Relaxed structures: Fm-3m KI(100) on P2/c InNbO4(010)

1 cell of KI(100) on 1 of InNbO4(010), with [01-1] along [100]; the film is strained by +3.9% and −2.4% in the plane and +0.1% along its normal. The learned potential PET-MAD placed the film on the substrate, for up to three pairs of terminations. DFT then relaxed up to 6 Å on each side of the interface, with the rest of the substrate held and the rest of the film rigid, and the same atoms of each slab alone.

The interface (6 I, 8 In, 6 K, 8 Nb and 32 O atoms), relaxed in r2SCAN+rVV10:
60
Lattice="4.8492 0 0 0.092 5.1455 0 0 0 56" pbc="T T F"
O 3.589 0.301 7.101
O 1.299 2.284 7.104
In 4.914 3.867 7.687
Nb 2.443 1.291 8.195
O 3.533 2.829 8.759
O 1.451 4.896 8.759
O 3.486 0.286 9.899
O 1.409 2.29 9.899
Nb 2.494 3.861 10.388
In 0.023 1.287 11.138
O 3.738 3.071 11.544
O 1.246 4.646 11.544
O 3.691 0.507 12.883
O 1.204 2.065 12.883
In 0.069 3.859 13.255
Nb 2.448 1.286 14.062
O 3.522 2.887 14.507
O 1.465 4.831 14.507
O 3.476 0.314 15.681
O 1.419 2.259 15.681
Nb 2.494 3.859 16.127
In 0.023 1.286 16.934
O 3.737 3.08 17.305
O 1.25 4.638 17.305
O 3.691 0.507 18.666
O 1.204 2.065 18.666
In 0.069 3.859 19.038
Nb 2.448 1.286 19.845
O 3.522 2.887 20.29
O 1.465 4.831 20.29
O 3.476 0.314 21.465
O 1.419 2.259 21.465
Nb 2.494 3.859 21.91
In 0.023 1.286 22.717
O 3.737 3.08 23.089
O 1.25 4.638 23.089
O 3.691 0.503 24.443
O 1.207 2.066 24.444
In 0.07 3.858 24.818
Nb 2.449 1.283 25.618
O 3.519 2.878 26.056
O 1.473 4.834 26.057
O 3.514 0.299 27.25
O 1.388 2.265 27.252
Nb 2.498 3.855 27.699
In 0.026 1.281 28.467
O 3.624 2.954 28.874
O 1.373 4.756 28.874
K 2.486 3.843 31.226
I 4.863 1.27 31.487
K 0.023 1.236 34.928
I 2.493 3.809 34.852
I 0.022 1.226 38.382
K 2.493 3.799 38.382
K 0.022 1.226 41.892
I 2.493 3.799 41.892
I 0.027 1.234 45.377
K 2.503 3.809 45.401
K 0.028 1.235 48.842
I 2.496 3.81 48.906

The strained slab of Fm-3m KI(100) alone (6 I and 6 K atoms), relaxed in r2SCAN+rVV10:
12
Lattice="4.8492 0 0 0.092 5.1455 0 0 0 30.72" pbc="T T F"
I 0.026 1.225 6.592
K 2.499 3.796 6.655
K 0.026 1.218 10.096
I 2.495 3.793 10.121
I 0.023 1.213 13.605
K 2.493 3.786 13.605
K 0.023 1.213 17.114
I 2.493 3.786 17.114
I 0.028 1.221 20.599
K 2.503 3.796 20.624
K 0.028 1.222 24.065
I 2.496 3.797 24.128
